Relaxed surfaces of Ti2AlGe3 (Amm2)

Miller indices refer to the conventional cell with roughly a = 3.7 Å, b = 3.7 Å, c = 14.1 Å. A slab's termination, or an adsorbate's site, needn't be the most stable one. Unless it was free, the lattice is the bulk crystal's, which may come from another functional.

A (001) slab with C added as an adsorbate (Al4CGe12Ti8), relaxed in RPBE with the first 16 atoms held:
25
Lattice="3.7285 3.7302 0 -3.7285 3.7302 0 0 0 27.0364" pbc="T T F"
Ge 0 1.865 6.133
Ge 0 5.595 6.133
Ti -1.864 3.73 6.557
Ti 1.864 3.73 6.557
Al 0 0 8.697
Ge -1.864 1.865 8.685
Ge 1.864 1.865 8.685
Al 0 3.73 8.697
Ti 0 1.865 10.859
Ti 0 5.595 10.859
Ge -1.864 3.73 11.31
Ge 1.864 3.73 11.31
Ge -1.864 1.865 13.226
Ge 1.864 1.865 13.226
Ti 0 0 13.684
Ti 0 3.73 13.684
Ge 0 1.867 15.81
Al -1.864 3.733 15.769
Ge 0 5.597 15.81
Al 1.864 3.733 15.86
Ti -1.864 2.034 17.933
Ti -1.864 5.435 17.933
C 1.864 3.735 17.974
Ge 0.005 3.734 18.671
Ge 3.723 3.734 18.671

A (001) slab with C added as an adsorbate (Al4CGe12Ti8), relaxed in RPBE with the first 16 atoms held:
25
Lattice="3.7285 3.7302 0 -3.7285 3.7302 0 0 0 27.0364" pbc="T T F"
Ge 0 0 6.126
Ge 0 3.73 6.126
Ti -1.864 1.865 6.556
Ti 1.864 1.865 6.556
Ge 0 1.865 8.693
Al -1.864 3.73 8.685
Al 1.864 3.73 8.685
Ge 0 5.595 8.693
Ti 0 0 10.853
Ti 0 3.73 10.853
Ge -1.864 1.865 11.31
Ge 1.864 1.865 11.31
Ge -1.864 3.73 13.226
Ge 1.864 3.73 13.226
Ti 0 1.865 13.677
Ti 0 5.595 13.677
Ge -1.864 1.865 15.813
Ge 1.864 1.865 15.813
Al 0 3.73 15.752
Al 0 0 15.862
Ti -1.701 3.73 17.926
Ti 1.701 3.73 17.926
C 0 0 17.993
Ge 0 1.865 18.658
Ge 0 5.595 18.658

A (001) slab with CO added as an adsorbate (Al4CGe12OTi8), relaxed in RPBE with the first 16 atoms held:
26
Lattice="3.7285 3.7302 0 -3.7285 3.7302 0 0 0 27.0364" pbc="T T F"
Ge 0 0 6.126
Ge 0 3.73 6.126
Ti -1.864 1.865 6.556
Ti 1.864 1.865 6.556
Ge 0 1.865 8.693
Al -1.864 3.73 8.685
Al 1.864 3.73 8.685
Ge 0 5.595 8.693
Ti 0 0 10.853
Ti 0 3.73 10.853
Ge -1.864 1.865 11.31
Ge 1.864 1.865 11.31
Ge -1.864 3.73 13.226
Ge 1.864 3.73 13.226
Ti 0 1.865 13.677
Ti 0 5.595 13.677
Al -3.704 3.73 15.831
Al -0.025 3.73 15.831
Ge 1.864 1.895 15.851
Ge 1.864 5.565 15.851
Ti 1.864 3.73 17.923
Ti -1.865 3.73 18.051
Ge 0 1.865 18.348
Ge -0.001 5.595 18.348
C -1.866 3.727 20.149
O -1.867 3.725 21.309

A (001) slab with CO added as an adsorbate (Al4CGe12OTi8), relaxed in RPBE with the first 16 atoms held:
26
Lattice="3.7285 3.7302 0 -3.7285 3.7302 0 0 0 27.0364" pbc="T T F"
Ge 0 1.865 6.133
Ge 0 5.595 6.133
Ti -1.864 3.73 6.557
Ti 1.864 3.73 6.557
Al 0 0 8.697
Ge -1.864 1.865 8.685
Ge 1.864 1.865 8.685
Al 0 3.73 8.697
Ti 0 1.865 10.859
Ti 0 5.595 10.859
Ge -1.864 3.73 11.31
Ge 1.864 3.73 11.31
Ge -1.864 1.865 13.226
Ge 1.864 1.865 13.226
Ti 0 0 13.684
Ti 0 3.73 13.684
Ge -0.024 1.865 15.842
Al -1.864 3.748 15.846
Al 1.864 3.712 15.846
Ge 0.024 5.595 15.842
Ti 1.864 5.595 17.927
Ti 1.864 1.865 18.051
Ge 0 0 18.352
Ge 0 3.73 18.352
C 1.861 1.863 20.151
O 1.859 1.861 21.311
